Relaxed surfaces of ZrSi (Cmcm)

Miller indices refer to the conventional cell with roughly a = 3.8 Å, b = 9.9 Å, c = 3.8 Å. A slab's termination, or an adsorbate's site, needn't be the most stable one. Unless it was free, the lattice is the bulk crystal's, which may come from another functional.

A (101) slab (16 Si and 16 Zr atoms), relaxed in r2SCAN:
32
Lattice="5.3236 0 0 0 9.9455 0 0 0 24.3164" pbc="T T F"
Si 0.636 0.801 7.43
Si 3.297 4.171 7.43
Zr 3.35 1.469 7.639
Zr 0.688 3.504 7.639
Si 4.678 5.796 8.597
Si 2.016 9.123 8.597
Zr 2.018 6.348 8.862
Zr 4.68 8.571 8.862
Si 3.304 0.75 10.202
Zr 0.663 1.445 10.18
Zr 3.325 3.528 10.18
Si 0.642 4.222 10.202
Zr 4.657 6.42 11.449
Zr 1.996 8.498 11.449
Si 1.999 5.752 11.491
Si 4.661 9.166 11.491
Si 0.652 0.779 12.826
Si 3.314 4.194 12.826
Zr 3.318 1.447 12.868
Zr 0.656 3.525 12.868
Si 4.671 5.723 14.114
Zr 1.988 6.418 14.136
Zr 4.65 8.5 14.136
Si 2.009 9.195 14.114
Zr 0.633 1.375 15.454
Zr 3.295 3.598 15.454
Si 3.297 0.823 15.72
Si 0.635 4.15 15.72
Zr 4.625 6.442 16.677
Zr 1.963 8.476 16.677
Si 2.016 5.774 16.887
Si 4.678 9.144 16.887

A (001) slab (8 Si and 8 Zr atoms), relaxed in r2SCAN:
16
Lattice="3.7681 0 0 1.884 4.9727 0 0 0 28.1624" pbc="T T F"
Si 3.768 4.317 7.424
Zr 3.768 1.415 7.636
Zr 1.884 3.524 9.344
Si 1.884 0.76 9.386
Zr 3.768 1.427 11.263
Si 3.768 4.186 11.255
Si 1.884 0.77 13.144
Zr 1.884 3.534 13.141
Zr 3.768 1.439 15.021
Si 3.768 4.203 15.018
Si 1.884 0.787 16.907
Zr 1.884 3.546 16.9
Zr 3.768 1.448 18.818
Si 3.768 4.213 18.776
Zr 1.884 3.557 20.526
Si 1.884 0.655 20.738

A (111) slab (6 Si and 6 Zr atoms), relaxed in RPBE:
12
Lattice="5.3528 0 0 1.3471 5.1927 0 0 0 21.0695" pbc="T T F"
Si 5.45 0.622 7.443
Zr 1.338 3.129 7.792
Si 3.97 2.448 8.145
Zr 2.678 0.011 8.269
Si 5.385 3.413 10.097
Zr 5.36 0.659 10.279
Zr 2.651 2.78 10.791
Si 2.627 0.026 10.972
Zr 5.334 3.428 12.8
Si 4.042 0.991 12.925
Zr 1.32 0.31 13.277
Si 2.562 2.817 13.626

A (111) slab with N added as an adsorbate (1 N, 6 Si and 6 Zr atoms), relaxed in RPBE with the first 6 atoms held:
13
Lattice="5.3528 0 0 1.3471 5.1927 0 0 0 21.0695" pbc="T T F"
Si 5.45 0.622 6.193
Zr 1.338 3.129 6.542
Si 3.97 2.448 6.895
Zr 2.678 0.011 7.019
Si 5.385 3.413 8.847
Zr 5.36 0.659 9.029
Zr 2.674 2.769 9.516
Si 2.612 0.016 9.726
Si 4.04 0.96 11.514
Zr 5.22 3.428 11.669
Zr 1.359 0.163 12.114
Si 2.433 2.645 12.466
N 3.646 3.792 13.074

A (101) slab (12 Si and 12 Zr atoms), relaxed in RPBE:
24
Lattice="5.3646 0 0 0 10.0093 0 0 0 21.7057" pbc="T T F"
Si 4.668 5.823 7.452
Si 1.986 9.191 7.452
Zr 2.043 6.486 7.656
Zr 4.726 8.528 7.656
Si 3.379 0.836 8.593
Si 0.697 4.169 8.593
Zr 0.698 1.389 8.864
Zr 3.381 3.616 8.864
Si 1.973 5.766 10.216
Zr 4.676 6.476 10.235
Zr 1.994 8.538 10.235
Si 4.655 9.248 10.216
Si 0.697 0.761 11.489
Zr 3.359 1.471 11.471
Zr 0.677 3.533 11.471
Si 3.379 4.243 11.489
Zr 1.972 6.394 12.842
Zr 4.654 8.62 12.842
Si 4.656 5.841 13.112
Si 1.974 9.173 13.112
Zr 0.627 1.482 14.049
Zr 3.309 3.523 14.049
Si 3.367 0.819 14.254
Si 0.684 4.186 14.254

A (101) slab with N added as an adsorbate (1 N, 12 Si and 12 Zr atoms), relaxed in RPBE with the first 12 atoms held:
25
Lattice="5.3646 0 0 0 10.0093 0 0 0 21.7057" pbc="T T F"
Si 4.668 5.823 6.202
Si 1.986 9.191 6.202
Zr 2.043 6.486 6.406
Zr 4.726 8.528 6.406
Si 3.379 0.836 7.343
Si 0.697 4.169 7.343
Zr 0.698 1.389 7.614
Zr 3.381 3.616 7.614
Si 1.973 5.766 8.966
Zr 4.676 6.476 8.985
Zr 1.994 8.538 8.985
Si 4.655 9.248 8.966
Zr 3.354 1.475 10.206
Zr 0.67 3.566 10.225
Si 3.374 4.251 10.239
Si 0.68 0.778 10.251
Zr 1.989 6.39 11.59
Si 1.977 9.211 11.691
Zr 4.656 8.661 11.757
Si 4.672 5.86 11.871
Zr 3.311 3.579 12.798
Zr 0.53 1.405 12.874
Si 0.661 4.216 13.026
Si 3.21 0.877 13.057
N 4.621 9.892 13.484
